Relaxed crystal structures

Cs3GeSe3 (C2/c), relaxed in r2SCAN+rVV10:
{"group": "C2/c", "cell": {"a": 16.25, "b": 13.386, "c": 9.551, "beta": 96.98}, "sites": [["Cs", "4e", 0, 0.0785, 0.25], ["Cs", "4e", 0, 0.4013, 0.25], ["Cs", "8f", 0.0951, 0.3096, 0.6254], ["Cs", "8f", 0.2144, 0.0306, 0.678], ["Ge", "8f", 0.1785, 0.2581, 0.0412], ["Se", "8f", 0.0866, 0.1392, 0.9255], ["Se", "8f", 0.1256, 0.421, 0.9801], ["Se", "8f", 0.1849, 0.2325, 0.2897]]}

Rb3GeTe3 (C2/c), relaxed in r2SCAN+rVV10:
{"group": "C2/c", "cell": {"a": 16.48, "b": 13.781, "c": 9.848, "beta": 96.33}, "sites": [["Rb", "4e", 0, 0.0879, 0.25], ["Rb", "4e", 0, 0.3957, 0.25], ["Rb", "8f", 0.0905, 0.3053, 0.6309], ["Rb", "8f", 0.22, 0.0227, 0.6967], ["Ge", "8f", 0.1805, 0.2573, 0.0424], ["Te", "8f", 0.0838, 0.127, 0.9274], ["Te", "8f", 0.1191, 0.4273, 0.9749], ["Te", "8f", 0.1899, 0.2355, 0.3069]]}

Rb3GeSe3 (C2/c), relaxed in r2SCAN+rVV10:
{"group": "C2/c", "cell": {"a": 15.632, "b": 12.915, "c": 9.244, "beta": 96.38}, "sites": [["Rb", "4e", 0, 0.0823, 0.25], ["Rb", "4e", 0, 0.4024, 0.25], ["Rb", "8f", 0.0939, 0.3011, 0.6271], ["Rb", "8f", 0.2218, 0.0229, 0.6963], ["Ge", "8f", 0.1765, 0.2574, 0.0422], ["Se", "8f", 0.0857, 0.1288, 0.9287], ["Se", "8f", 0.1183, 0.423, 0.9733], ["Se", "8f", 0.1847, 0.2365, 0.2993]]}

Na3GeTe3 (C2/c), relaxed in r2SCAN+rVV10:
{"group": "C2/c", "cell": {"a": 14.72, "b": 13.064, "c": 9.082, "beta": 92.71}, "sites": [["Na", "4e", 0, 0.1039, 0.25], ["Na", "4e", 0, 0.3965, 0.25], ["Na", "8f", 0.0887, 0.256, 0.6401], ["Na", "8f", 0.2443, 0.0033, 0.7296], ["Ge", "8f", 0.1728, 0.2497, 0.0392], ["Te", "8f", 0.0925, 0.0865, 0.9467], ["Te", "8f", 0.0898, 0.4107, 0.9452], ["Te", "8f", 0.1854, 0.2494, 0.3237]]}
